Relaxed structures from a DFT study of CH3C(CH2)CHC(CH2)CH2 adsorbed on Ru(10-15)

They can include metastable forms and reference structures, such as a clean host or a free molecule. Learned potentials proposed many of the starting structures, and made any amorphous part.

A slab (C7H10Ru80), relaxed in rev-vdW-DF2 with the first 40 atoms held:
97
Lattice="12.5651 0 0 -1.1695 10.7792 0 0 0 25" pbc="T T F"
Ru 6.883 0.747 6
Ru 6.591 3.442 6
Ru 6.299 6.136 6
Ru 6.006 8.831 6
Ru 0.308 0.034 6.134
Ru 0.016 2.728 6.134
Ru -0.276 5.423 6.134
Ru -0.569 8.118 6.134
Ru 4.544 1.856 6.803
Ru 4.252 4.551 6.803
Ru 3.96 7.246 6.803
Ru 3.667 9.941 6.803
Ru 10.535 1.143 6.937
Ru 10.242 3.838 6.937
Ru 9.95 6.533 6.937
Ru 9.657 9.227 6.937
Ru 2.498 0.271 7.607
Ru 2.205 2.966 7.607
Ru 1.913 5.661 7.607
Ru 1.621 8.355 7.607
Ru 8.196 2.252 7.741
Ru 7.903 4.947 7.741
Ru 7.611 7.642 7.741
Ru 7.318 10.337 7.741
Ru 0.159 1.381 8.411
Ru -0.134 4.075 8.411
Ru -0.426 6.77 8.411
Ru -0.718 9.465 8.411
Ru 6.149 0.667 8.544
Ru 5.857 3.362 8.544
Ru 5.564 6.057 8.544
Ru 5.272 8.752 8.544
Ru 10.385 2.49 9.214
Ru 10.092 5.185 9.214
Ru 9.8 7.88 9.214
Ru 9.508 10.574 9.214
Ru 3.81 1.777 9.348
Ru 3.518 4.471 9.348
Ru 3.225 7.166 9.348
Ru 2.933 9.861 9.348
Ru 8.368 0.919 10.026
Ru 8.076 3.589 10.024
Ru 7.758 6.3 10.001
Ru 7.47 8.99 10.008
Ru 1.762 0.19 10.115
Ru 1.471 2.889 10.119
Ru 1.173 5.581 10.117
Ru 0.889 8.278 10.121
Ru 6.001 2.016 10.791
Ru 5.708 4.709 10.802
Ru 5.418 7.405 10.794
Ru 5.125 10.099 10.805
Ru 11.684 3.99 10.927
Ru 11.968 1.289 10.957
Ru 11.388 6.69 10.954
Ru 11.089 9.384 10.959
Ru 3.923 0.422 11.638
Ru 3.625 3.12 11.644
Ru 3.342 5.818 11.638
Ru 3.049 8.513 11.636
Ru 9.34 5.12 11.699
Ru 9.036 7.797 11.722
Ru 8.756 10.471 11.723
Ru 9.583 2.409 11.875
Ru 1.613 1.526 12.326
Ru 1.294 4.237 12.328
Ru 1.026 6.936 12.32
Ru 0.687 9.632 12.332
Ru 7.534 0.787 12.474
Ru 7.238 3.538 12.47
Ru 6.954 6.215 12.469
Ru 6.663 8.901 12.474
Ru 11.942 2.654 13.108
Ru 11.576 5.388 13.141
Ru 11.337 8.044 13.121
Ru 11.038 10.75 13.138
Ru 5.289 1.938 13.226
Ru 5.004 4.637 13.232
Ru 4.726 7.33 13.229
Ru 4.422 10.018 13.237
C 9.235 2.415 14.094
H 8.811 1.436 14.401
H 8.522 3.198 14.414
H 8.491 5.092 14.6
C 10.574 2.588 14.73
C 11.394 1.391 14.926
H 10.82 0.442 14.957
C 11.197 3.866 15.054
C 10.64 5.215 15.066
C 11.596 6.307 15.12
C 9.188 5.522 15.334
H 9.021 6.609 15.316
H 11.18 7.302 15.381
H 0.036 6.154 15.524
H -0.406 3.769 15.572
H 12.178 1.443 15.687
H 8.908 5.14 16.332

A slab (C7H10Ru80), relaxed in rev-vdW-DF2 with the first 40 atoms held:
97
Lattice="12.5651 0 0 -1.1695 10.7792 0 0 0 25" pbc="T T F"
Ru 6.883 0.747 6
Ru 6.591 3.442 6
Ru 6.299 6.136 6
Ru 6.006 8.831 6
Ru 0.308 0.034 6.134
Ru 0.016 2.728 6.134
Ru -0.276 5.423 6.134
Ru -0.569 8.118 6.134
Ru 4.544 1.856 6.803
Ru 4.252 4.551 6.803
Ru 3.96 7.246 6.803
Ru 3.667 9.941 6.803
Ru 10.535 1.143 6.937
Ru 10.242 3.838 6.937
Ru 9.95 6.533 6.937
Ru 9.657 9.227 6.937
Ru 2.498 0.271 7.607
Ru 2.205 2.966 7.607
Ru 1.913 5.661 7.607
Ru 1.621 8.355 7.607
Ru 8.196 2.252 7.741
Ru 7.903 4.947 7.741
Ru 7.611 7.642 7.741
Ru 7.318 10.337 7.741
Ru 0.159 1.381 8.411
Ru -0.134 4.075 8.411
Ru -0.426 6.77 8.411
Ru -0.718 9.465 8.411
Ru 6.149 0.667 8.544
Ru 5.857 3.362 8.544
Ru 5.564 6.057 8.544
Ru 5.272 8.752 8.544
Ru 10.385 2.49 9.214
Ru 10.092 5.185 9.214
Ru 9.8 7.88 9.214
Ru 9.508 10.574 9.214
Ru 3.81 1.777 9.348
Ru 3.518 4.471 9.348
Ru 3.225 7.166 9.348
Ru 2.933 9.861 9.348
Ru 8.35 0.904 10.007
Ru 8.058 3.601 10.009
Ru 7.763 6.297 10.008
Ru 7.471 8.991 10.01
Ru 1.774 0.186 10.123
Ru 1.474 2.888 10.118
Ru 1.185 5.578 10.125
Ru 0.889 8.276 10.122
Ru 6.005 2.015 10.794
Ru 5.712 4.709 10.793
Ru 5.42 7.407 10.794
Ru 5.129 10.099 10.793
Ru 11.968 1.287 10.948
Ru 11.688 3.989 10.945
Ru 11.383 6.696 10.942
Ru 11.091 9.384 10.955
Ru 3.933 0.423 11.644
Ru 3.64 3.119 11.644
Ru 3.35 5.824 11.646
Ru 3.047 8.511 11.647
Ru 9.611 2.407 11.726
Ru 9.328 5.103 11.71
Ru 9.035 7.796 11.724
Ru 8.743 10.486 11.724
Ru 1.607 1.499 12.31
Ru 1.334 4.262 12.314
Ru 1.009 6.922 12.316
Ru 0.682 9.619 12.336
Ru 7.55 0.821 12.47
Ru 7.258 3.515 12.471
Ru 6.961 6.21 12.472
Ru 6.672 8.904 12.473
Ru 11.966 2.647 13.131
Ru 11.585 5.381 13.149
Ru 11.301 8.047 13.122
Ru 11.005 10.715 13.114
Ru 5.327 1.943 13.23
Ru 5.031 4.636 13.229
Ru 4.737 7.333 13.233
Ru 4.444 10.024 13.23
C 0.853 2.782 14.859
H 1.47 3.677 14.94
C 10.856 6.481 14.933
C 11.328 1.565 14.986
H 1.399 1.851 15.044
H 9.779 6.292 15.005
H 10.248 1.522 15.139
C 12.023 2.825 15.217
H 10.186 3.957 15.181
C 11.275 4.074 15.151
H 11.86 0.651 15.327
C 11.787 5.421 15.293
H 1.42 5.582 15.336
H 11.136 7.498 15.301
C 0.536 5.777 15.959
H 0.55 6.852 16.189
H 0.652 5.219 16.902

A slab (C7H10Ru80), relaxed in rev-vdW-DF2 with the first 40 atoms held:
97
Lattice="12.5651 0 0 -1.1695 10.7792 0 0 0 25" pbc="T T F"
Ru 6.883 0.747 6
Ru 6.591 3.442 6
Ru 6.299 6.136 6
Ru 6.006 8.831 6
Ru 0.308 0.034 6.134
Ru 0.016 2.728 6.134
Ru -0.276 5.423 6.134
Ru -0.569 8.118 6.134
Ru 4.544 1.856 6.803
Ru 4.252 4.551 6.803
Ru 3.96 7.246 6.803
Ru 3.667 9.941 6.803
Ru 10.535 1.143 6.937
Ru 10.242 3.838 6.937
Ru 9.95 6.533 6.937
Ru 9.657 9.227 6.937
Ru 2.498 0.271 7.607
Ru 2.205 2.966 7.607
Ru 1.913 5.661 7.607
Ru 1.621 8.355 7.607
Ru 8.196 2.252 7.741
Ru 7.903 4.947 7.741
Ru 7.611 7.642 7.741
Ru 7.318 10.337 7.741
Ru 0.159 1.381 8.411
Ru -0.134 4.075 8.411
Ru -0.426 6.77 8.411
Ru -0.718 9.465 8.411
Ru 6.149 0.667 8.544
Ru 5.857 3.362 8.544
Ru 5.564 6.057 8.544
Ru 5.272 8.752 8.544
Ru 10.385 2.49 9.214
Ru 10.092 5.185 9.214
Ru 9.8 7.88 9.214
Ru 9.508 10.574 9.214
Ru 3.81 1.777 9.348
Ru 3.518 4.471 9.348
Ru 3.225 7.166 9.348
Ru 2.933 9.861 9.348
Ru 8.344 0.904 10.016
Ru 8.05 3.593 10.009
Ru 7.762 6.302 10.014
Ru 7.467 8.99 10.014
Ru 1.764 0.19 10.108
Ru 1.468 2.884 10.108
Ru 1.177 5.579 10.109
Ru 0.894 8.277 10.113
Ru 6 2.013 10.776
Ru 5.711 4.698 10.755
Ru 5.418 7.414 10.802
Ru 5.124 10.097 10.8
Ru 11.968 1.298 10.931
Ru 11.683 3.994 10.931
Ru 11.386 6.691 10.932
Ru 11.095 9.382 10.931
Ru 3.916 0.419 11.632
Ru 3.621 3.096 11.623
Ru 3.319 5.835 11.614
Ru 9.622 2.407 11.743
Ru 9.357 5.105 11.714
Ru 9.045 7.803 11.74
Ru 3.064 8.507 11.67
Ru 8.75 10.49 11.747
Ru 1.582 1.53 12.319
Ru 1.286 4.225 12.322
Ru 0.993 6.923 12.326
Ru 0.702 9.618 12.325
Ru 7.578 0.819 12.457
Ru 7.279 3.577 12.5
Ru 6.995 6.184 12.47
Ru 6.665 8.922 12.477
Ru 11.885 2.651 13.078
Ru 11.603 5.347 13.077
Ru 11.3 8.043 13.077
Ru 11.009 10.738 13.079
Ru 4.922 4.624 13.212
Ru 5.305 1.914 13.297
Ru 4.712 7.347 13.262
Ru 4.421 10.003 13.257
C 7.325 4.752 14.448
H 7.621 5.843 14.467
H 8.19 4.233 14.879
C 5.982 4.57 15.055
C 5.094 5.729 15.135
C 5.168 0.801 15.168
C 6.035 1.96 15.317
H 8.191 2.404 15.264
C 5.381 3.257 15.273
H 5.598 6.707 15.293
H 7.774 0.699 15.449
H 4.108 0.862 15.438
H 4.454 10.605 15.455
C 7.469 1.722 15.724
H 4.353 3.286 15.656
H 4.17 5.623 15.712
H 7.556 1.818 16.821

A slab (C7H10Ru80), relaxed in rev-vdW-DF2 with the first 40 atoms held:
97
Lattice="12.5651 0 0 -1.1695 10.7792 0 0 0 25" pbc="T T F"
Ru 6.883 0.747 6
Ru 6.591 3.442 6
Ru 6.299 6.136 6
Ru 6.006 8.831 6
Ru 0.308 0.034 6.134
Ru 0.016 2.728 6.134
Ru -0.276 5.423 6.134
Ru -0.569 8.118 6.134
Ru 4.544 1.856 6.803
Ru 4.252 4.551 6.803
Ru 3.96 7.246 6.803
Ru 3.667 9.941 6.803
Ru 10.535 1.143 6.937
Ru 10.242 3.838 6.937
Ru 9.95 6.533 6.937
Ru 9.657 9.227 6.937
Ru 2.498 0.271 7.607
Ru 2.205 2.966 7.607
Ru 1.913 5.661 7.607
Ru 1.621 8.355 7.607
Ru 8.196 2.252 7.741
Ru 7.903 4.947 7.741
Ru 7.611 7.642 7.741
Ru 7.318 10.337 7.741
Ru 0.159 1.381 8.411
Ru -0.134 4.075 8.411
Ru -0.426 6.77 8.411
Ru -0.718 9.465 8.411
Ru 6.149 0.667 8.544
Ru 5.857 3.362 8.544
Ru 5.564 6.057 8.544
Ru 5.272 8.752 8.544
Ru 10.385 2.49 9.214
Ru 10.092 5.185 9.214
Ru 9.8 7.88 9.214
Ru 9.508 10.574 9.214
Ru 3.81 1.777 9.348
Ru 3.518 4.471 9.348
Ru 3.225 7.166 9.348
Ru 2.933 9.861 9.348
Ru 8.36 0.915 10.016
Ru 8.074 3.59 10.021
Ru 7.759 6.298 10.005
Ru 7.462 8.984 10.002
Ru 1.761 0.193 10.118
Ru 1.476 2.886 10.112
Ru 1.175 5.583 10.112
Ru 0.895 8.272 10.126
Ru 6.001 2.013 10.795
Ru 5.708 4.713 10.798
Ru 5.419 7.407 10.796
Ru 5.122 10.1 10.809
Ru 11.978 1.289 10.943
Ru 11.689 3.994 10.946
Ru 11.386 6.683 10.95
Ru 11.092 9.386 10.951
Ru 3.924 0.423 11.643
Ru 3.64 3.116 11.64
Ru 3.342 5.821 11.637
Ru 3.054 8.517 11.641
Ru 9.343 5.116 11.716
Ru 9.042 7.794 11.727
Ru 8.769 10.461 11.695
Ru 9.604 2.398 11.845
Ru 1.594 1.548 12.33
Ru 1.33 4.236 12.316
Ru 0.985 6.914 12.338
Ru 0.691 9.608 12.338
Ru 7.572 0.811 12.493
Ru 7.225 3.553 12.463
Ru 6.962 6.215 12.47
Ru 6.662 8.896 12.473
Ru 11.96 2.654 13.129
Ru 11.62 5.346 13.131
Ru 11.295 8.032 13.095
Ru 11.021 10.753 13.114
Ru 5.296 1.947 13.23
Ru 5.011 4.639 13.232
Ru 4.731 7.333 13.231
Ru 4.427 10.021 13.239
C 9.248 2.033 14.003
H 8.513 1.197 14.26
H 8.82 2.942 14.452
C 10.551 1.669 14.633
H 9.503 4.714 14.717
C 10.896 0.247 14.781
H 8.876 10.333 14.763
C 10.523 5.028 14.952
C 11.465 2.615 15.236
C 11.523 4.055 15.304
H 10.556 5.968 15.517
H 11.583 0.036 15.619
H 12.271 2.131 15.802
H 0.355 5.622 15.882
H 1.04 3.982 15.955
C 0.13 4.574 16.122
H -0.129 4.519 17.194

A slab (C7H10Ru80), relaxed in rev-vdW-DF2 with the first 40 atoms held:
97
Lattice="12.5651 0 0 -1.1695 10.7792 0 0 0 25" pbc="T T F"
Ru 6.883 0.747 6
Ru 6.591 3.442 6
Ru 6.299 6.136 6
Ru 6.006 8.831 6
Ru 0.308 0.034 6.134
Ru 0.016 2.728 6.134
Ru -0.276 5.423 6.134
Ru -0.569 8.118 6.134
Ru 4.544 1.856 6.803
Ru 4.252 4.551 6.803
Ru 3.96 7.246 6.803
Ru 3.667 9.941 6.803
Ru 10.535 1.143 6.937
Ru 10.242 3.838 6.937
Ru 9.95 6.533 6.937
Ru 9.657 9.227 6.937
Ru 2.498 0.271 7.607
Ru 2.205 2.966 7.607
Ru 1.913 5.661 7.607
Ru 1.621 8.355 7.607
Ru 8.196 2.252 7.741
Ru 7.903 4.947 7.741
Ru 7.611 7.642 7.741
Ru 7.318 10.337 7.741
Ru 0.159 1.381 8.411
Ru -0.134 4.075 8.411
Ru -0.426 6.77 8.411
Ru -0.718 9.465 8.411
Ru 6.149 0.667 8.544
Ru 5.857 3.362 8.544
Ru 5.564 6.057 8.544
Ru 5.272 8.752 8.544
Ru 10.385 2.49 9.214
Ru 10.092 5.185 9.214
Ru 9.8 7.88 9.214
Ru 9.508 10.574 9.214
Ru 3.81 1.777 9.348
Ru 3.518 4.471 9.348
Ru 3.225 7.166 9.348
Ru 2.933 9.861 9.348
Ru 8.351 0.907 10.011
Ru 8.053 3.596 10.005
Ru 7.764 6.297 10.011
Ru 7.471 8.992 10.007
Ru 1.769 0.193 10.118
Ru 1.477 2.886 10.121
Ru 1.175 5.583 10.119
Ru 0.886 8.271 10.12
Ru 6.004 2.016 10.793
Ru 5.712 4.712 10.79
Ru 5.42 7.403 10.791
Ru 5.127 10.099 10.792
Ru 11.968 1.298 10.946
Ru 11.671 3.988 10.949
Ru 11.392 6.689 10.944
Ru 11.089 9.39 10.955
Ru 3.93 0.428 11.639
Ru 3.633 3.118 11.643
Ru 3.339 5.814 11.65
Ru 3.048 8.513 11.644
Ru 9.625 2.398 11.726
Ru 9.32 5.104 11.718
Ru 9.042 7.802 11.714
Ru 8.749 10.491 11.731
Ru 1.577 1.538 12.323
Ru 1.307 4.215 12.318
Ru 1.026 6.942 12.316
Ru 0.732 9.612 12.316
Ru 7.544 0.819 12.474
Ru 7.248 3.51 12.467
Ru 6.957 6.214 12.467
Ru 6.669 8.904 12.47
Ru 11.933 2.628 13.1
Ru 11.034 10.74 13.131
Ru 5.317 1.94 13.23
Ru 5.029 4.635 13.228
Ru 11.553 5.315 13.154
Ru 4.733 7.332 13.228
Ru 11.338 8.074 13.168
Ru 4.441 10.025 13.23
H 9.119 5.634 14.721
C 10.001 5.002 14.763
H 9.792 3.938 14.896
H 8.638 7.473 14.869
C 11.4 9.349 15.038
C -0.231 4.548 15.115
C 11.254 5.505 15.244
C 11.595 6.919 15.246
C 10.724 8.072 15.223
H 10.784 10.243 15.302
H 12.103 3.5 15.379
H 0.787 4.85 15.37
H -0.13 9.44 15.38
H 0.083 7.12 15.471
H 8.855 9.084 15.541
C 9.253 8.059 15.569
H 9.104 7.65 16.582
